Relaxed structures from a DFT study of the aqueous cleavage of the Si-Si bond of SiH2(OH)-SiH2PH2 (a cluster model of phosphorus-doped silicon) by OH⁻; 3 further explicit waters

They can include metastable forms and fragments. Learned potentials proposed many of the starting structures.

The reactants' complex (14 H, 5 O, 1 P and 2 Si atoms, charge -1, singlet), relaxed in B3LYP-D4 in a continuum of water:
22
pbc="F F F"
O 0.212 -0.091 -0.827
Si 1.387 1.016 -0.828
Si 1.878 1.714 1.371
P 0.012 2.31 2.543
O -1.182 -3.556 -0.536
O -0.089 -1.675 1.255
O -0.372 -1.877 -2.649
O -2.268 0.808 -0.433
H -2.221 1.284 0.409
H 2.65 0.526 -1.47
H 1.013 2.258 -1.582
H 2.537 0.651 2.182
H 2.783 2.9 1.403
H -0.572 3.067 1.491
H -0.711 1.124 2.24
H -0.862 -2.971 0.187
H -0.707 -1.218 1.846
H -0.959 -3.044 -1.345
H -0.129 -1.149 -1.994
H -1.107 -1.516 -3.166
H 0.042 -1.041 0.484
H -1.333 0.481 -0.58

The products' complex (14 H, 5 O, 1 P and 2 Si atoms, charge -1, singlet), relaxed in B3LYP-D4 in a continuum of water:
22
pbc="F F F"
O 0.752 -0.536 -1.825
Si 0.625 1.12 -1.656
Si -2.551 -1.159 -0.094
P -1.123 -1.213 1.667
O 0.515 1.624 -0.142
O 2.177 0.595 1.569
O 2.671 -1.517 -0.081
O -1.654 2.715 0.846
H 3.576 -1.432 -0.417
H -0.572 1.457 -2.48
H 1.821 1.717 -2.337
H -2.348 -2.271 -1.057
H -3.93 -1.248 0.453
H 0.005 -1.631 0.916
H -1.498 -2.529 2.056
H -2.409 0.132 -0.808
H 1.649 0.296 2.325
H 1.508 1.021 0.931
H 1.45 -0.956 -1.266
H 2.572 -0.785 0.585
H -2.399 2.322 0.37
H -0.837 2.278 0.446

An intermediate (14 H, 5 O, 1 P and 2 Si atoms, charge -1, singlet), relaxed in B3LYP-D4 in a continuum of water:
22
pbc="F F F"
O -0.185 1.641 1.245
Si -1.328 0.571 0.255
Si 0.249 0.468 -1.516
P 0.947 2.502 -2.308
O -2.442 -0.663 -0.529
O 1.289 -2.435 1.136
O 1.822 0.107 2.042
O -0.996 -3 -0.452
H 0.078 2.463 0.804
H -2.334 1.673 0.128
H -1.311 -0.34 1.435
H 1.523 -0.213 -1.135
H -0.235 -0.246 -2.738
H -0.34 3.106 -2.327
H 1.305 3.044 -1.043
H -2.722 -0.427 -1.426
H 1.467 -1.514 1.454
H 2.064 -2.663 0.602
H 1.827 0.13 3.01
H 1.086 0.732 1.767
H -1.54 -2.175 -0.505
H -0.222 -2.762 0.103

An intermediate (14 H, 5 O, 1 P and 2 Si atoms, charge -1, singlet), relaxed in B3LYP-D4 in a continuum of water:
22
pbc="F F F"
O -0.645 2.462 0.616
Si -1.51 1.867 -0.646
Si 0.391 -1.699 -1.442
P 2.108 -0.177 -1.824
O -1.968 0.293 -0.428
O -1.986 -0.569 2.204
O 1.673 1.247 1.18
O 0.712 -1.134 2.184
H 0.236 2.04 0.828
H -0.73 1.954 -1.905
H -2.74 2.683 -0.708
H 0.632 -2.734 -2.53
H 1.117 -2.439 -0.319
H 1.6 0.455 -2.989
H 3.132 -0.897 -2.499
H -1.322 -0.407 -0.797
H -2.554 -1.35 2.291
H -2.086 -0.28 1.266
H 2.009 0.967 0.301
H -0.264 -0.981 2.224
H 0.835 -1.703 1.403
H 1.361 0.401 1.59
